Relaxed structures: In0.8125Ga0.1875As/AlAs0.5625Sb0.4375 on InAs(001)

Each layer is strained to the substrate's lattice, and an alloy is one quasirandom cell.

A superlattice of the two layers (Al24As39Ga5In19Sb9), relaxed in r2SCAN:
96
Lattice="8.6069 0 0 0 8.6069 0 0 0 34.7467" pbc="T T T"
In 4.334 0.066 0.698
In 0 4.314 0.683
Ga 4.305 4.258 0.736
In 8.574 8.595 0.683
As 2.24 4.287 2.104
As 2.157 0.013 2.173
As 6.371 4.382 2.159
As 6.445 8.518 2.277
In 2.191 6.428 3.642
Ga 6.417 6.415 3.643
In 2.177 2.176 3.675
In 6.438 2.184 3.671
As 8.51 6.441 5.022
As 0.003 2.152 5.147
As 4.4 6.36 5.138
As 4.309 2.243 5.228
Ga 4.325 4.318 6.6
In 8.593 4.328 6.608
In 4.324 8.585 6.619
In 8.587 8.572 6.621
As 2.258 4.319 8.011
As 6.354 4.305 8.039
As 2.165 8.596 8.135
As 6.444 8.604 8.165
In 2.198 2.195 9.623
In 6.416 2.192 9.628
In 2.198 6.415 9.62
In 6.413 6.414 9.624
As 8.598 2.166 11.108
As 0 6.437 11.08
As 4.321 2.249 11.241
As 4.307 6.359 11.21
Ga 4.327 4.327 12.64
In 8.576 4.319 12.631
In 8.586 8.587 12.616
In 4.319 8.587 12.657
As 2.249 4.31 13.995
As 6.354 4.398 14.124
As 2.141 8.603 14.127
As 6.459 8.5 14.206
In 2.186 2.203 15.566
In 6.422 2.166 15.593
In 2.162 6.406 15.585
Ga 6.432 6.431 15.612
As 8.517 6.413 17.031
As 0.012 2.188 17.069
As 4.38 6.433 17.072
As 4.291 2.167 17.161
Al 0.066 0.007 18.292
Al 4.32 4.32 18.448
Al 8.586 4.293 18.405
Al 4.226 8.584 18.372
As 2.13 4.31 19.713
As 2.12 8.599 19.706
Sb 6.477 0.005 19.799
As 6.475 4.287 19.802
Al 2.063 6.447 21.031
Al 2.135 2.162 21.06
Al 6.464 2.248 21.245
Al 6.568 6.346 21.2
As 0.063 2.169 22.491
As 4.232 2.172 22.485
As 0.074 6.437 22.524
Sb 4.255 6.443 22.556
Al 0.109 0.015 23.83
Al 4.181 0.137 23.937
Al 0.126 4.289 23.852
Al 4.165 4.173 23.963
As 2.109 0.041 25.332
Sb 6.485 0.047 25.322
As 2.105 4.263 25.345
Sb 6.486 4.261 25.331
Al 2.136 6.444 26.625
Al 2.04 2.165 26.737
Al 6.457 6.462 26.82
Al 6.594 2.148 26.937
As 0.077 2.163 28.285
Sb 4.256 2.165 28.26
Sb 4.235 6.44 28.274
Sb 0.06 6.454 28.29
Al 0.131 0.127 29.717
Al 4.157 0.012 29.792
Al 0.042 4.187 29.751
Al 4.271 4.289 29.855
Sb 6.465 0.036 31.143
As 6.497 4.255 31.102
As 2.125 0.051 31.226
As 2.116 4.264 31.177
Al 6.579 6.329 32.481
Al 2.043 6.437 32.457
Al 2.159 2.188 32.611
Al 6.446 2.269 32.618
As 8.596 2.164 33.898
As 0.011 6.441 33.861
Sb 4.305 6.353 33.881
As 4.315 2.277 33.967
